Relaxed structures: F-43m BP(100) on P42/mnm MgF2(100)

4 cells of BP(100) on 3 of MgF2(100), with [010] along [010]; the film is strained by +1.3% and +0.3% in the plane and −0.4% along its normal. The learned potential PET-MAD placed the film on the substrate, for up to three pairs of terminations. DFT then relaxed up to 6 Å on each side of the interface, with the rest of the substrate held and the rest of the film rigid, and the same atoms of each slab alone.

The interface (40 B, 48 F, 24 Mg and 40 P atoms), relaxed in r2SCAN+rVV10:
152
Lattice="0 4.5863 0 -9.08 0 0 0 0 53.76" pbc="T T F"
F -6.054 1.638 6.632
F -3.028 1.638 6.632
F -0.001 1.638 6.632
Mg -7.567 2.237 7.614
Mg -4.541 2.237 7.614
Mg -1.514 2.237 7.614
F -6.054 3.308 8.461
F -3.027 3.308 8.461
F 0 3.308 8.461
F -7.567 0.953 9.074
F -4.541 0.953 9.074
F -1.514 0.953 9.074
Mg -6.054 0.003 9.952
Mg -3.027 0.003 9.952
Mg -0.001 0.003 9.952
F -7.567 3.659 10.841
F -4.54 3.659 10.841
F -1.514 3.659 10.841
F -6.053 1.375 11.361
F -3.027 1.375 11.361
F 0 1.375 11.361
Mg -7.567 2.293 12.262
Mg -4.54 2.293 12.262
Mg -1.513 2.293 12.262
F -6.053 3.198 13.167
F -3.027 3.198 13.167
F 0 3.198 13.167
F -7.567 0.905 13.65
F -4.54 0.905 13.65
F -1.513 0.905 13.65
Mg -6.053 0 14.555
Mg -3.027 0 14.555
Mg 0 0 14.555
F -7.567 3.682 15.46
F -4.54 3.682 15.46
F -1.513 3.682 15.46
F -6.053 1.388 15.943
F -3.027 1.388 15.943
F 0 1.388 15.943
Mg -7.567 2.293 16.848
Mg -4.54 2.293 16.848
Mg -1.513 2.293 16.848
F -6.053 3.198 17.753
F -3.027 3.198 17.753
F 0 3.198 17.753
F -7.567 0.905 18.237
F -4.54 0.905 18.237
F -1.513 0.905 18.237
Mg -6.053 0 19.142
Mg -3.027 0 19.142
Mg 0 0 19.142
F -7.609 3.625 20.006
F -4.528 3.642 19.974
F -1.482 3.638 20.028
F -9.073 1.331 20.636
F -6.074 1.332 20.615
F -3.012 1.341 20.595
Mg -4.536 2.362 21.437
Mg -7.591 2.3 21.494
Mg -1.485 2.277 21.482
F -6.103 3.392 22.076
F -2.945 3.317 22.181
F -0.006 3.207 22.501
F -4.527 1.038 22.877
F -7.638 0.852 23.073
F -1.553 0.948 23.059
Mg -3.137 4.53 23.69
Mg -5.975 4.582 23.668
Mg -0.073 0.057 24.066
F -4.579 3.364 24.055
F -7.011 2.928 24.306
F -1.647 3.412 24.579
B -6.995 2.684 25.691
B -2.224 2.871 25.826
P -5.842 1.368 26.301
P -1.246 1.433 26.412
P -8.174 3.874 26.477
P -3.574 3.932 26.477
B -4.712 2.667 27.52
B -6.986 0.398 27.608
B -2.396 0.402 27.649
B -0.178 2.683 27.614
P -8.114 1.533 28.731
P -3.581 1.543 28.701
P -5.853 3.798 28.689
P -1.302 3.821 28.754
B -4.709 0.374 29.825
B -0.16 0.379 29.866
B -6.978 2.677 29.851
B -2.451 2.679 29.857
P -5.844 1.519 30.971
P -1.31 1.525 30.981
P -8.108 3.821 30.986
P -3.58 3.824 30.979
B -6.979 0.378 32.11
B -2.439 0.378 32.11
B -4.709 2.671 32.11
B -0.169 2.671 32.11
P -8.114 1.525 33.237
P -3.574 1.525 33.237
P -5.844 3.818 33.237
P -1.304 3.818 33.237
B -4.709 0.378 34.365
B -0.169 0.378 34.365
B -6.979 2.671 34.365
B -2.439 2.671 34.365
P -5.844 1.525 35.492
P -1.304 1.525 35.492
P -8.114 3.818 35.492
P -3.574 3.818 35.492
B -6.979 0.378 36.62
B -2.439 0.378 36.62
B -4.709 2.671 36.62
B -0.169 2.671 36.62
P -8.114 1.525 37.747
P -3.574 1.525 37.747
P -5.844 3.818 37.747
P -1.304 3.818 37.747
B -4.709 0.378 38.875
B -0.169 0.378 38.875
B -6.979 2.671 38.875
B -2.439 2.671 38.875
P -5.844 1.525 40.002
P -1.304 1.525 40.002
P -8.114 3.818 40.002
P -3.574 3.818 40.002
B -6.979 0.378 41.13
B -2.439 0.378 41.13
B -4.709 2.671 41.13
B -0.169 2.671 41.13
P -8.114 1.525 42.257
P -3.574 1.525 42.257
P -5.844 3.818 42.257
P -1.304 3.818 42.257
B -4.709 0.378 43.383
B -0.169 0.378 43.383
B -6.979 2.673 43.381
B -2.44 2.673 43.381
P -5.846 1.531 44.502
P -1.306 1.531 44.502
P -8.11 3.817 44.502
P -3.57 3.817 44.502
B -6.98 0.382 45.643
B -2.44 0.382 45.643
B -4.707 2.673 45.642
B -0.167 2.673 45.642
P -8.019 1.623 46.835
P -3.479 1.623 46.835
P -5.938 3.724 46.831
P -1.398 3.724 46.831
B -4.711 0.383 47.108
B -0.171 0.383 47.108

The strained slab of F-43m BP(100) alone (40 B and 40 P atoms), relaxed in r2SCAN+rVV10:
80
Lattice="0 4.5863 0 -9.08 0 0 0 0 34.56" pbc="T T F"
B -6.972 2.664 6.841
B -2.432 2.665 6.841
P -5.737 1.416 7.018
P -1.197 1.417 7.017
P -8.207 3.913 7.018
P -3.667 3.913 7.018
B -6.973 0.373 8.255
B -2.433 0.373 8.255
B -4.703 2.666 8.253
B -0.163 2.666 8.254
P -8.113 1.514 9.38
P -3.573 1.514 9.379
P -5.834 3.818 9.379
P -1.294 3.817 9.379
B -4.704 0.373 10.515
B -0.164 0.373 10.514
B -6.974 2.667 10.506
B -2.434 2.666 10.506
P -5.84 1.52 11.638
P -1.3 1.52 11.638
P -8.109 3.812 11.639
P -3.568 3.812 11.638
B -6.974 0.373 12.769
B -2.434 0.373 12.769
B -4.704 2.666 12.769
B -0.165 2.666 12.769
P -8.11 1.52 13.896
P -3.569 1.52 13.896
P -5.84 3.813 13.896
P -1.3 3.813 13.896
B -4.704 0.373 15.024
B -0.165 0.373 15.024
B -6.974 2.666 15.024
B -2.434 2.666 15.024
P -5.84 1.52 16.151
P -1.3 1.52 16.151
P -8.11 3.813 16.151
P -3.569 3.813 16.151
B -6.974 0.373 17.279
B -2.434 0.373 17.279
B -4.704 2.666 17.279
B -0.165 2.666 17.279
P -8.11 1.52 18.406
P -3.569 1.52 18.406
P -5.84 3.813 18.406
P -1.3 3.813 18.406
B -4.704 0.373 19.534
B -0.165 0.373 19.534
B -6.974 2.666 19.534
B -2.434 2.666 19.534
P -5.84 1.52 20.661
P -1.3 1.52 20.661
P -8.11 3.813 20.661
P -3.569 3.813 20.661
B -6.974 0.373 21.788
B -2.434 0.373 21.788
B -4.704 2.666 21.788
B -0.165 2.666 21.788
P -8.11 1.52 22.916
P -3.569 1.52 22.916
P -5.84 3.813 22.916
P -1.3 3.813 22.916
B -4.705 0.373 24.042
B -0.165 0.373 24.042
B -6.975 2.668 24.039
B -2.435 2.668 24.039
P -5.842 1.526 25.161
P -1.302 1.526 25.161
P -8.106 3.812 25.161
P -3.566 3.812 25.161
B -6.976 0.377 26.301
B -2.436 0.377 26.301
B -4.703 2.668 26.3
B -0.163 2.668 26.3
P -8.015 1.618 27.494
P -3.475 1.618 27.494
P -5.934 3.719 27.49
P -1.394 3.719 27.49
B -4.707 0.378 27.767
B -0.167 0.378 27.767

The interface (40 B, 48 F, 24 Mg and 40 P atoms), relaxed in r2SCAN+rVV10:
152
Lattice="0 4.5863 0 -9.08 0 0 0 0 56" pbc="T T F"
F -6.054 1.638 6.775
F -3.028 1.638 6.775
F -0.001 1.638 6.775
Mg -7.567 2.237 7.757
Mg -4.541 2.237 7.757
Mg -1.514 2.237 7.757
F -6.054 3.308 8.604
F -3.027 3.308 8.604
F 0 3.308 8.604
F -7.567 0.953 9.217
F -4.541 0.953 9.217
F -1.514 0.953 9.217
Mg -6.054 0.003 10.095
Mg -3.027 0.003 10.095
Mg -0.001 0.003 10.095
F -7.567 3.659 10.983
F -4.54 3.659 10.983
F -1.514 3.659 10.983
F -6.053 1.375 11.504
F -3.027 1.375 11.504
F 0 1.375 11.504
Mg -7.567 2.293 12.405
Mg -4.54 2.293 12.405
Mg -1.513 2.293 12.405
F -6.053 3.198 13.31
F -3.027 3.198 13.31
F 0 3.198 13.31
F -7.567 0.905 13.793
F -4.54 0.905 13.793
F -1.513 0.905 13.793
Mg -6.053 0 14.698
Mg -3.027 0 14.698
Mg 0 0 14.698
F -7.567 3.682 15.603
F -4.54 3.682 15.603
F -1.513 3.682 15.603
F -6.053 1.388 16.086
F -3.027 1.388 16.086
F 0 1.388 16.086
Mg -7.567 2.293 16.991
Mg -4.54 2.293 16.991
Mg -1.513 2.293 16.991
F -6.053 3.198 17.896
F -3.027 3.198 17.896
F 0 3.198 17.896
F -7.567 0.905 18.38
F -4.54 0.905 18.38
F -1.513 0.905 18.38
Mg -6.053 0 19.284
Mg -3.027 0 19.284
Mg 0 0 19.284
F -7.563 3.657 20.183
F -4.542 3.657 20.167
F -1.507 3.655 20.176
F -3.012 1.347 20.714
F -9.07 1.356 20.722
F -6.056 1.355 20.715
Mg -7.561 2.294 21.618
Mg -4.538 2.287 21.575
Mg -1.494 2.291 21.606
F -3.029 3.242 22.408
F -6.034 3.242 22.466
F -9.064 3.254 22.471
F -7.556 1.001 23.114
F -4.519 0.998 23.06
F -1.496 1.002 23.11
Mg -3.007 4.513 23.846
Mg -6.029 4.537 23.921
Mg -9.058 4.505 23.981
F -1.55 3.678 24.745
F -4.481 3.848 24.84
F -7.518 3.808 24.874
P -0.695 1.4 26.347
P -5.64 1.728 26.302
B -1.808 0.845 27.727
B -6.354 0.845 27.774
B -4.756 2.447 27.773
B -0.196 2.487 27.751
P -7.819 1.671 28.733
P -3.251 1.676 28.739
P -5.537 3.946 28.731
P -1.067 3.925 28.717
B -8.954 0.482 29.855
B -4.375 0.487 29.876
B -6.704 2.831 29.881
B -2.196 2.843 29.91
P -5.549 1.658 30.989
P -1.02 1.657 30.989
P -7.832 3.956 31.018
P -3.288 3.955 31.055
B -6.687 0.517 32.135
B -2.146 0.521 32.148
B -8.966 2.799 32.136
B -4.43 2.8 32.148
P -7.827 1.659 33.27
P -3.287 1.659 33.27
P -5.557 3.952 33.27
P -1.017 3.952 33.27
B -8.962 0.512 34.398
B -4.422 0.512 34.398
B -6.692 2.806 34.398
B -2.152 2.806 34.398
P -5.557 1.659 35.525
P -1.017 1.659 35.525
P -7.827 3.952 35.525
P -3.287 3.952 35.525
B -6.692 0.512 36.653
B -2.152 0.512 36.653
B -8.962 2.806 36.653
B -4.422 2.806 36.653
P -7.827 1.659 37.78
P -3.287 1.659 37.78
P -5.557 3.952 37.78
P -1.017 3.952 37.78
B -8.962 0.512 38.908
B -4.422 0.512 38.908
B -6.692 2.806 38.908
B -2.152 2.806 38.908
P -5.557 1.659 40.035
P -1.017 1.659 40.035
P -7.827 3.952 40.035
P -3.287 3.952 40.035
B -6.692 0.512 41.163
B -2.152 0.512 41.163
B -8.962 2.806 41.163
B -4.422 2.806 41.163
P -7.827 1.659 42.29
P -3.287 1.659 42.29
P -5.557 3.952 42.29
P -1.017 3.952 42.29
B -8.962 0.512 43.418
B -4.422 0.512 43.418
B -6.692 2.806 43.418
B -2.152 2.806 43.418
P -5.555 1.661 44.527
P -1.015 1.661 44.527
P -7.824 3.955 44.562
P -3.284 3.955 44.562
B -6.66 0.545 45.671
B -2.119 0.545 45.671
B -8.989 2.777 45.669
B -4.449 2.777 45.669
P -7.824 1.661 46.824
P -3.284 1.661 46.824
P -5.554 3.955 46.816
P -1.014 3.955 46.816
B -8.629 0.182 47.792
B -4.089 0.182 47.792
B -7.016 3.14 47.791
B -2.476 3.14 47.791
P -7.836 3.942 49.25
P -3.296 3.942 49.25

The strained slab of F-43m BP(100) alone (40 B and 40 P atoms), relaxed in r2SCAN+rVV10:
80
Lattice="0 4.5863 0 -9.08 0 0 0 0 36" pbc="T T F"
P -5.923 2.002 6.593
P -1.383 2.001 6.593
B -6.354 0.803 7.944
B -1.814 0.803 7.943
B -4.731 2.441 7.942
B -0.191 2.441 7.942
P -5.489 3.952 8.941
P -0.95 3.952 8.942
P -7.852 1.568 8.95
P -3.312 1.568 8.95
B -8.897 0.421 10.139
B -4.356 0.421 10.14
B -6.687 2.778 10.059
B -2.147 2.777 10.06
P -5.529 1.606 11.208
P -0.988 1.605 11.208
P -7.785 3.885 11.257
P -3.245 3.885 11.257
B -6.652 0.459 12.362
B -2.112 0.459 12.362
B -8.934 2.74 12.362
B -4.394 2.74 12.362
P -7.794 1.6 13.49
P -3.254 1.6 13.49
P -5.524 3.893 13.49
P -0.984 3.893 13.49
B -8.929 0.454 14.618
B -4.389 0.454 14.618
B -6.659 2.747 14.618
B -2.119 2.747 14.618
P -5.524 1.6 15.745
P -0.984 1.6 15.745
P -7.794 3.893 15.745
P -3.254 3.893 15.745
B -6.659 0.454 16.873
B -2.119 0.454 16.873
B -8.929 2.747 16.873
B -4.389 2.747 16.873
P -7.794 1.6 18
P -3.254 1.6 18
P -5.524 3.893 18
P -0.984 3.893 18
B -8.929 0.454 19.128
B -4.389 0.454 19.128
B -6.659 2.747 19.128
B -2.119 2.747 19.128
P -5.524 1.6 20.255
P -0.984 1.6 20.255
P -7.794 3.893 20.255
P -3.254 3.893 20.255
B -6.659 0.454 21.383
B -2.119 0.454 21.383
B -8.929 2.747 21.383
B -4.389 2.747 21.383
P -7.794 1.6 22.51
P -3.254 1.6 22.51
P -5.524 3.893 22.51
P -0.984 3.893 22.51
B -8.929 0.454 23.638
B -4.389 0.454 23.638
B -6.659 2.747 23.638
B -2.119 2.747 23.638
P -5.522 1.602 24.747
P -0.982 1.602 24.747
P -7.791 3.896 24.782
P -3.251 3.896 24.782
B -6.627 0.486 25.892
B -2.087 0.486 25.892
B -8.956 2.718 25.889
B -4.416 2.718 25.889
P -7.791 1.602 27.044
P -3.251 1.602 27.044
P -5.521 3.896 27.036
P -0.981 3.896 27.036
B -8.596 0.123 28.012
B -4.056 0.123 28.012
B -6.983 3.081 28.011
B -2.443 3.081 28.011
P -7.803 3.883 29.47
P -3.263 3.883 29.47
